Relaxed crystal structures

CrVMoO7 (P-1), relaxed in r2SCAN+U:
{"group": "P-1", "cell": {"a": 5.523, "b": 6.608, "c": 7.867, "alpha": 83.85, "beta": 90.49, "gamma": 78.26}, "sites": [["Cr", "2i", 0.1733, 0.3124, 0.0951], ["V", "2i", 0.3112, 0.7605, 0.164], ["Mo", "2i", 0.2874, 0.7898, 0.6091], ["O", "2i", 0.0591, 0.6822, 0.7181], ["O", "2i", 0.108, 0.6235, 0.0745], ["O", "2i", 0.2062, 0.0123, 0.1119], ["O", "2i", 0.2091, 0.0538, 0.5973], ["O", "2i", 0.3366, 0.7034, 0.3926], ["O", "2i", 0.4105, 0.3092, 0.9149], ["O", "2i", 0.437, 0.2911, 0.2649]]}

LiLa2MoO6 (P21/c), relaxed in r2SCAN+U:
{"group": "P2_1/c", "cell": {"a": 5.585, "b": 5.666, "c": 9.655, "beta": 124.3}, "sites": [["Li", "2a", 0, 0, 0], ["La", "4e", 0.2359, 0.0512, 0.7445], ["Mo", "2d", 0.5, 0, 0.5], ["O", "4e", 0.1636, 0.1939, 0.4541], ["O", "4e", 0.269, 0.7228, 0.4537], ["O", "4e", 0.3444, 0.0242, 0.2562]]}

La4MgMo2O12 (R-3), relaxed in r2SCAN+U:
{"group": "R-3", "cell": {"a": 5.661, "c": 25.891}, "sites": [["La", "6c", 0, 0, 0.1322], ["La", "6c", 0, 0, 0.2886], ["Mg", "3a", 0, 0, 0], ["Mo", "6c", 0, 0, 0.4217], ["O", "18f", 0.2415, 0.3418, 0.0437], ["O", "18f", 0.4282, 1.0079, 0.1229]]}
